Relaxed structures from a DFT study of Ga on Ge's site at the perfect screw dislocation in Ge (Fd-3m)

They can include metastable forms and reference structures, such as a clean host or a free molecule. Learned potentials proposed many of the starting structures, and made any amorphous part.

The defect in the dipole's cell (GaGe575, charge -1), relaxed in r2SCAN:
576
Lattice="21.2816 -19.7002 2.0054 20.7081 19.7002 -2.014 0 0 16.0607" pbc="T T T"
Ge 30.168 10.25 -1.004
Ge 27.835 9.478 -0.774
Ge 13.867 6.905 -0.659
Ge 13.875 9.364 -0.724
Ge 25.522 6.193 -0.561
Ge 16.191 10.207 -0.583
Ge 23.175 10.286 -0.566
Ge 25.488 13.589 -0.606
Ge 18.554 6.139 -0.488
Ge 20.868 6.983 -0.478
Ge 20.858 9.443 -0.522
Ge 16.188 12.668 -0.549
Ge 23.167 12.747 -0.514
Ge 18.503 13.509 -0.472
Ge 18.586 3.682 -0.342
Ge 18.478 15.967 -0.335
Ge 20.784 16.823 -0.313
Ge 20.719 19.278 -0.056
Ge 14.189 -0.473 0.05
Ge 16.446 0.385 -0.032
Ge 40.815 0.408 0.004
Ge 5.838 0.473 0.085
Ge 30.068 0.549 0.288
Ge 25.748 -3.667 0.411
Ge 14.114 -2.937 0.374
Ge 5.713 2.922 0.374
Ge 36.076 3.627 0.4
Ge 33.762 2.759 0.523
Ge 28.067 -2.819 0.557
Ge 8.047 3.672 0.629
Ge 11.825 -6.296 0.747
Ge 11.835 -3.876 0.668
Ge 8.044 6.152 0.733
Ge 30.461 -6.971 0.871
Ge 31.351 6.969 0.878
Ge 31.355 9.431 0.95
Ge 10.363 9.421 1.009
Ge 9.472 -6.988 1.084
Ge 10.36 6.954 1.091
Ge 32.776 -6.168 1.23
Ge 28.997 6.277 1.215
Ge 12.699 10.194 1.236
Ge 32.775 -3.688 1.333
Ge 28.987 3.857 1.294
Ge 26.676 10.288 1.287
Ge 26.675 12.756 1.348
Ge 7.064 -2.775 1.439
Ge 12.752 2.8 1.406
Ge 15.05 6.109 1.399
Ge 17.364 9.403 1.442
Ge 24.349 9.471 1.423
Ge 15.013 13.484 1.447
Ge 22.042 6.167 1.538
Ge 17.371 6.944 1.493
Ge 24.357 7.011 1.457
Ge 19.68 10.244 1.485
Ge 19.67 12.703 1.53
Ge 21.983 13.546 1.519
Ge 4.75 -3.643 1.563
Ge 35.108 -2.937 1.589
Ge 26.707 2.918 1.588
Ge 15.07 3.648 1.552
Ge 10.753 -0.567 1.674
Ge 19.76 2.857 1.702
Ge 22.067 3.707 1.678
Ge 21.95 16.004 1.664
Ge 34.987 -0.488 1.877
Ge 26.631 0.454 1.912
Ge 17.538 -0.45 2.035
Ge 24.374 -0.401 1.994
Ge 2.294 0.436 1.986
Ge 12.971 0.371 1.965
Ge 19.841 0.403 1.983
Ge 37.304 0.378 1.985
Ge 6.973 -0.339 2.116
Ge 20.041 -16.836 2.276
Ge 22.347 -15.98 2.298
Ge 22.233 -3.704 2.305
Ge 17.593 -2.906 2.276
Ge 24.538 -2.848 2.349
Ge 22.316 -13.521 2.44
Ge 19.951 -7.003 2.441
Ge 15.287 -3.755 2.382
Ge 37.26 2.827 2.356
Ge 4.543 3.744 2.387
Ge 17.661 -12.763 2.479
Ge 24.633 -12.683 2.513
Ge 17.648 -10.3 2.53
Ge 19.97 -9.464 2.483
Ge 15.301 -6.213 2.524
Ge 22.267 -6.161 2.453
Ge 15.339 -13.604 2.569
Ge 24.628 -10.222 2.552
Ge 26.952 -6.924 2.623
Ge 10.625 -2.893 2.615
Ge 12.98 -9.498 2.734
Ge 26.948 -9.382 2.687
Ge 12.988 -7.047 2.74
Ge 29.309 -3.655 2.694
Ge 32.548 3.64 2.661
Ge 29.291 -6.129 2.815
Ge 9.199 3.008 2.764
Ge 32.548 6.109 2.803
Ge 30.097 0.593 2.93
Ge 9.102 0.598 3.048
Ge 30.175 10.264 3.018
Ge 33.982 -7.052 3.235
Ge 8.299 -6.131 3.163
Ge 30.197 3.003 3.215
Ge 11.548 6.116 3.171
Ge 8.315 -3.656 3.283
Ge 11.551 3.645 3.315
Ge 27.845 7.018 3.287
Ge 13.865 9.401 3.299
Ge 27.845 9.478 3.273
Ge 31.619 -2.892 3.362
Ge 13.872 6.935 3.365
Ge 16.191 10.215 3.434
Ge 23.172 10.277 3.447
Ge 25.484 13.576 3.396
Ge 18.546 6.131 3.525
Ge 25.523 6.2 3.462
Ge 20.863 6.976 3.534
Ge 20.854 9.435 3.49
Ge 16.181 12.674 3.467
Ge 23.166 12.737 3.497
Ge 18.496 13.517 3.546
Ge 36.283 -3.758 3.592
Ge 3.546 -2.838 3.632
Ge 16.262 2.819 3.619
Ge 25.54 3.742 3.591
Ge 38.59 -2.912 3.695
Ge 23.236 2.891 3.708
Ge 18.575 3.671 3.67
Ge 18.471 15.977 3.685
Ge 20.777 16.827 3.708
Ge 38.537 -0.454 3.935
Ge 27.968 -0.345 3.864
Ge 3.379 -0.394 3.986
Ge 21.004 -0.424 4.022
Ge 16.309 0.372 3.99
Ge 23.286 0.437 3.991
Ge 33.967 0.372 4.013
Ge 40.837 0.404 3.989
Ge 20.695 19.281 3.988
Ge 13.99 -0.49 4.099
Ge 5.637 0.461 4.068
Ge 23.522 -16.813 4.275
Ge 18.865 -16.022 4.32
Ge 18.76 -3.728 4.298
Ge 21.069 -2.879 4.281
Ge 31.751 -0.568 4.303
Ge 18.789 -6.182 4.44
Ge 25.74 -3.646 4.424
Ge 14.114 -2.939 4.388
Ge 5.709 2.925 4.392
Ge 36.07 3.648 4.43
Ge 18.838 -13.56 4.468
Ge 25.802 -13.498 4.527
Ge 21.155 -12.712 4.462
Ge 21.122 -10.247 4.503
Ge 23.453 -9.425 4.548
Ge 16.477 -7.031 4.516
Ge 23.447 -6.961 4.49
Ge 28.056 -2.78 4.541
Ge 14.168 -12.787 4.627
Ge 16.472 -9.492 4.553
Ge 25.768 -6.113 4.584
Ge 11.78 -3.689 4.644
Ge 33.752 2.801 4.572
Ge 28.125 -12.686 4.695
Ge 14.16 -10.331 4.688
Ge 28.135 -10.228 4.708
Ge 11.783 -6.169 4.749
Ge 7.989 3.862 4.686
Ge 7.998 6.282 4.765
Ge 30.466 -6.986 4.893
Ge 31.359 6.95 4.882
Ge 30.462 -9.447 4.963
Ge 10.365 9.43 5.027
Ge 31.358 9.417 4.96
Ge 9.467 -6.969 5.11
Ge 10.354 6.969 5.1
Ge 32.821 -6.297 5.229
Ge 29.044 6.149 5.243
Ge 32.831 -3.877 5.307
Ge 29.044 3.67 5.348
Ge 12.694 10.213 5.283
Ge 26.659 10.313 5.3
Ge 7.075 -2.816 5.421
Ge 15.049 6.092 5.412
Ge 24.344 9.47 5.44
Ge 26.659 12.769 5.367
Ge 12.763 2.761 5.453
Ge 17.37 6.937 5.509
Ge 24.348 7.011 5.474
Ge 17.363 9.4 5.456
Ge 19.682 10.242 5.498
Ge 19.674 12.703 5.541
Ge 15.015 13.485 5.472
Ge 21.991 13.549 5.531
Ge 4.757 -3.663 5.564
Ge 35.109 -2.941 5.601
Ge 26.711 2.92 5.604
Ge 15.079 3.625 5.571
Ge 22.034 6.17 5.552
Ge 9.072 0.552 5.69
Ge 19.753 2.857 5.713
Ge 22.059 3.712 5.689
Ge 21.962 16.01 5.674
Ge 35.185 -0.479 5.925
Ge 26.832 0.471 5.892
Ge 17.535 -0.458 6.002
Ge 6.856 -0.387 5.98
Ge 24.513 -0.393 6.003
Ge 19.818 0.401 5.971
Ge 37.442 0.373 6.006
Ge 12.854 0.325 6.128
Ge 2.288 0.437 6.057
Ge 20.049 -16.844 6.286
Ge 22.357 -15.996 6.301
Ge 22.245 -3.699 6.324
Ge 17.589 -2.913 6.285
Ge 19.952 -7.009 6.446
Ge 15.284 -3.763 6.401
Ge 24.556 -2.839 6.375
Ge 37.278 2.816 6.36
Ge 4.538 3.745 6.401
Ge 22.318 -13.542 6.463
Ge 17.667 -12.746 6.503
Ge 24.631 -12.683 6.527
Ge 17.666 -10.281 6.533
Ge 19.984 -9.459 6.527
Ge 15.305 -6.222 6.531
Ge 22.27 -6.159 6.476
Ge 15.349 -13.59 6.597
Ge 24.635 -10.22 6.578
Ge 26.949 -6.953 6.631
Ge 9.2 2.876 6.631
Ge 12.981 -9.499 6.72
Ge 26.961 -9.421 6.688
Ge 12.982 -7.038 6.705
Ge 29.27 -3.661 6.678
Ge 32.51 3.64 6.709
Ge 29.271 -6.133 6.822
Ge 10.628 -3.022 6.778
Ge 32.529 6.115 6.829
Ge 31.72 -0.614 6.945
Ge 30.173 10.25 7.026
Ge 10.725 -0.612 7.062
Ge 8.279 -6.127 7.189
Ge 31.621 -3.024 7.229
Ge 11.527 6.11 7.178
Ge 33.975 -7.03 7.303
Ge 8.277 -3.658 7.332
Ge 11.511 3.637 7.298
Ge 27.836 7.028 7.251
Ge 13.872 9.364 7.307
Ge 27.839 9.478 7.256
Ge 30.201 2.877 7.378
Ge 13.866 6.905 7.372
Ge 16.189 10.207 7.448
Ge 25.489 13.588 7.424
Ge 18.554 6.138 7.543
Ge 25.523 6.193 7.469
Ge 20.858 9.442 7.508
Ge 23.176 10.285 7.464
Ge 16.188 12.668 7.482
Ge 23.167 12.747 7.516
Ge 36.279 -3.758 7.605
Ge 3.568 -2.842 7.638
Ge 16.281 2.826 7.645
Ge 25.535 3.736 7.609
Ge 20.868 6.982 7.553
Ge 18.502 13.508 7.559
Ge 38.583 -2.91 7.722
Ge 23.228 2.89 7.714
Ge 18.587 3.68 7.689
Ge 18.478 15.967 7.695
Ge 20.784 16.822 7.719
Ge 33.85 0.324 7.876
Ge 38.532 -0.456 8.004
Ge 3.52 -0.394 8.008
Ge 20.98 -0.426 8.01
Ge 27.853 -0.386 8.027
Ge 16.448 0.38 7.998
Ge 23.28 0.433 7.955
Ge 40.814 0.406 8.034
Ge 20.719 19.278 7.975
Ge 14.19 -0.475 8.08
Ge 5.837 0.473 8.116
Ge 23.513 -16.806 8.303
Ge 18.868 -16.022 8.328
Ge 18.756 -3.736 8.315
Ge 21.061 -2.88 8.29
Ge 30.069 0.552 8.318
Ge 25.755 -3.662 8.442
Ge 14.117 -2.94 8.404
Ge 5.712 2.923 8.403
Ge 36.076 3.627 8.429
Ge 18.861 -13.569 8.473
Ge 25.802 -13.495 8.546
Ge 21.156 -12.696 8.458
Ga 21.146 -10.265 8.509
Ge 16.473 -7.035 8.535
Ge 23.463 -6.979 8.5
Ge 18.792 -6.196 8.454
Ge 14.154 -12.773 8.644
Ge 16.486 -9.496 8.568
Ge 23.437 -9.43 8.556
Ge 25.769 -6.12 8.594
Ge 28.07 -2.813 8.588
Ge 33.762 2.759 8.553
Ge 14.156 -10.304 8.705
Ge 11.838 -3.877 8.698
Ge 8.045 3.673 8.66
Ge 28.117 -12.663 8.763
Ge 28.125 -10.208 8.756
Ge 11.829 -6.297 8.777
Ge 8.043 6.153 8.763
Ge 30.461 -6.97 8.902
Ge 31.352 6.97 8.908
Ge 30.462 -9.438 8.982
Ge 10.36 9.422 9.041
Ge 31.361 9.432 8.981
Ge 9.475 -6.989 9.114
Ge 10.358 6.954 9.122
Ge 28.999 6.278 9.245
Ge 32.776 -6.167 9.26
Ge 28.987 3.858 9.324
Ge 12.697 10.195 9.267
Ge 26.677 10.287 9.316
Ge 32.775 -3.687 9.364
Ge 12.752 2.799 9.435
Ge 15.05 6.108 9.429
Ge 26.676 12.756 9.378
Ge 7.065 -2.775 9.47
Ge 17.371 6.943 9.523
Ge 24.357 7.011 9.487
Ge 17.363 9.402 9.472
Ge 24.35 9.47 9.453
Ge 19.68 10.244 9.515
Ge 15.013 13.485 9.478
Ge 21.983 13.546 9.55
Ge 4.751 -3.643 9.594
Ge 35.108 -2.936 9.619
Ge 26.708 2.919 9.619
Ge 15.07 3.646 9.581
Ge 22.042 6.167 9.568
Ge 19.669 12.702 9.561
Ge 10.754 -0.568 9.704
Ge 19.761 2.856 9.733
Ge 22.067 3.707 9.708
Ge 21.951 16.003 9.695
Ge 34.986 -0.487 9.907
Ge 26.632 0.455 9.942
Ge 24.374 -0.401 10.024
Ge 2.294 0.435 10.022
Ge 12.971 0.37 9.994
Ge 19.842 0.401 10.012
Ge 37.305 0.378 10.015
Ge 17.54 -0.455 10.067
Ge 6.973 -0.34 10.146
Ge 20.043 -16.839 10.302
Ge 22.351 -15.986 10.334
Ge 22.233 -3.71 10.333
Ge 17.596 -2.912 10.307
Ge 22.311 -13.533 10.446
Ge 15.289 -3.758 10.414
Ge 24.538 -2.848 10.377
Ge 37.26 2.827 10.384
Ge 4.543 3.744 10.419
Ge 17.664 -12.757 10.498
Ge 24.624 -12.677 10.54
Ge 19.975 -9.475 10.491
Ge 19.947 -7.021 10.48
Ge 22.263 -6.169 10.471
Ge 15.345 -13.603 10.598
Ge 17.659 -10.292 10.571
Ge 24.641 -10.211 10.559
Ge 26.955 -6.923 10.65
Ge 15.305 -6.216 10.552
Ge 10.626 -2.894 10.644
Ge 26.955 -9.382 10.724
Ge 29.312 -3.653 10.724
Ge 32.548 3.64 10.691
Ge 12.988 -9.499 10.764
Ge 12.992 -7.048 10.771
Ge 29.292 -6.126 10.846
Ge 9.199 3.008 10.794
Ge 32.548 6.11 10.834
Ge 30.097 0.594 10.961
Ge 30.175 10.264 11.047
Ge 9.103 0.597 11.078
Ge 8.3 -6.132 11.193
Ge 30.197 3.003 11.245
Ge 11.548 6.116 11.201
Ge 33.981 -7.051 11.266
Ge 8.316 -3.656 11.313
Ge 11.552 3.644 11.345
Ge 27.845 7.018 11.318
Ge 13.865 9.401 11.329
Ge 27.845 9.478 11.303
Ge 31.621 -2.89 11.394
Ge 13.872 6.935 11.394
Ge 25.485 13.575 11.426
Ge 25.523 6.199 11.493
Ge 20.854 9.435 11.52
Ge 16.19 10.216 11.464
Ge 23.172 10.276 11.477
Ge 16.182 12.675 11.497
Ge 23.166 12.736 11.527
Ge 36.283 -3.756 11.622
Ge 16.262 2.818 11.648
Ge 25.54 3.742 11.621
Ge 18.546 6.13 11.555
Ge 20.863 6.975 11.564
Ge 18.496 13.517 11.576
Ge 38.59 -2.91 11.726
Ge 3.547 -2.84 11.664
Ge 23.236 2.891 11.739
Ge 18.575 3.67 11.699
Ge 18.471 15.978 11.715
Ge 20.777 16.828 11.739
Ge 27.968 -0.345 11.894
Ge 38.537 -0.452 11.966
Ge 3.381 -0.397 12.018
Ge 16.309 0.372 12.019
Ge 23.286 0.437 12.021
Ge 33.968 0.373 12.043
Ge 40.838 0.405 12.02
Ge 20.695 19.282 12.019
Ge 13.99 -0.491 12.129
Ge 21.004 -0.424 12.052
Ge 5.637 0.46 12.098
Ge 23.523 -16.814 12.309
Ge 18.866 -16.022 12.346
Ge 18.761 -3.729 12.337
Ge 21.069 -2.88 12.308
Ge 31.753 -0.567 12.334
Ge 14.113 -2.939 12.417
Ge 5.711 2.924 12.421
Ge 18.838 -13.56 12.486
Ge 25.802 -13.498 12.546
Ge 21.155 -12.712 12.471
Ge 21.123 -10.247 12.516
Ge 16.477 -7.031 12.55
Ge 23.448 -6.961 12.508
Ge 18.79 -6.184 12.468
Ge 25.74 -3.645 12.451
Ge 36.07 3.648 12.458
Ge 16.472 -9.493 12.582
Ge 23.454 -9.425 12.556
Ge 25.768 -6.113 12.609
Ge 28.056 -2.78 12.57
Ge 33.751 2.802 12.602
Ge 14.168 -12.787 12.654
Ge 28.125 -12.686 12.727
Ge 14.16 -10.33 12.727
Ge 28.136 -10.228 12.743
Ge 11.78 -3.689 12.674
Ge 7.991 3.86 12.717
Ge 11.783 -6.169 12.778
Ge 8 6.281 12.794
Ge 30.467 -6.985 12.923
Ge 31.357 6.95 12.912
Ge 30.462 -9.447 13
Ge 31.353 9.417 12.993
Ge 9.467 -6.969 13.14
Ge 10.355 6.968 13.131
Ge 10.367 9.43 13.059
Ge 32.821 -6.296 13.26
Ge 32.832 -3.876 13.338
Ge 29.042 6.149 13.274
Ge 12.695 10.213 13.315
Ge 26.658 10.313 13.33
Ge 29.043 3.669 13.379
Ge 15.05 6.093 13.441
Ge 26.658 12.768 13.398
Ge 7.075 -2.817 13.45
Ge 12.763 2.761 13.483
Ge 17.37 6.937 13.539
Ge 24.348 7.011 13.504
Ge 17.364 9.4 13.486
Ge 24.343 9.47 13.47
Ge 19.683 10.242 13.528
Ge 15.016 13.486 13.502
Ge 4.758 -3.665 13.595
Ge 35.111 -2.938 13.632
Ge 26.71 2.919 13.635
Ge 15.079 3.625 13.6
Ge 22.033 6.171 13.582
Ge 19.674 12.703 13.571
Ge 21.991 13.549 13.561
Ge 9.072 0.551 13.719
Ge 19.752 2.858 13.743
Ge 22.058 3.712 13.719
Ge 21.962 16.01 13.704
Ge 26.831 0.47 13.923
Ge 17.533 -0.454 14.033
Ge 35.188 -0.474 13.956
Ge 6.857 -0.388 14.01
Ge 24.512 -0.393 14.033
Ge 19.817 0.402 14
Ge 37.445 0.379 14.037
Ge 2.289 0.438 14.087
Ge 12.854 0.325 14.158
Ge 20.048 -16.841 14.313
Ge 22.355 -15.991 14.337
Ge 17.585 -2.907 14.316
Ge 15.281 -3.761 14.433
Ge 22.244 -3.693 14.352
Ge 24.557 -2.84 14.404
Ge 37.281 2.824 14.39
Ge 4.54 3.743 14.431
Ge 22.323 -13.529 14.471
Ge 17.663 -12.753 14.522
Ge 19.973 -9.457 14.534
Ge 19.956 -6.996 14.487
Ge 22.275 -6.154 14.494
Ge 15.343 -13.591 14.626
Ge 24.64 -12.689 14.554
Ge 17.651 -10.292 14.574
Ge 24.627 -10.23 14.584
Ge 15.301 -6.219 14.56
Ge 26.955 -9.419 14.723
Ge 12.978 -7.037 14.736
Ge 26.947 -6.953 14.657
Ge 29.269 -3.663 14.708
Ge 9.201 2.874 14.662
Ge 32.509 3.639 14.74
Ge 12.974 -9.498 14.751
Ge 10.627 -3.021 14.808
Ge 29.271 -6.134 14.852
Ge 32.526 6.114 14.859
Ge 31.72 -0.614 14.975
Ge 10.725 -0.612 15.093
Ge 8.278 -6.127 15.219
Ge 11.529 6.11 15.209
Ge 33.976 -7.03 15.333
Ge 31.621 -3.025 15.26
Ge 11.512 3.636 15.329
Ge 27.834 7.027 15.281
Ge 8.276 -3.658 15.362
Ge 30.199 2.875 15.409
Ge 36.28 -3.757 15.636
Ge 25.535 3.735 15.639
Ge 3.568 -2.843 15.667
Ge 16.28 2.83 15.675
Ge 23.227 2.89 15.744
Ge 38.584 -2.908 15.752
Ge 33.85 0.324 15.907
Ge 38.533 -0.454 16.035
Ge 3.521 -0.395 16.037
Ge 20.979 -0.424 16.04
Ge 23.28 0.433 15.986
Ge 27.851 -0.39 16.058
Ge 23.514 -16.803 16.333
Ge 18.753 -3.726 16.345
Ge 21.061 -2.878 16.32
Ge 18.877 -16.017 16.359
Ge 18.842 -13.559 16.503
Ge 21.157 -12.718 16.492
Ge 21.139 -10.259 16.538
Ge 23.447 -6.963 16.53
Ge 18.782 -6.187 16.484
Ge 25.806 -13.498 16.576
Ge 16.474 -9.491 16.599
Ge 23.459 -9.423 16.581
Ge 16.466 -7.03 16.565
Ge 25.769 -6.129 16.624
Ge 14.151 -12.774 16.675
Ge 14.146 -10.305 16.736
Ge 28.121 -12.664 16.793
Ge 28.123 -10.21 16.786
Ge 30.462 -9.439 17.013
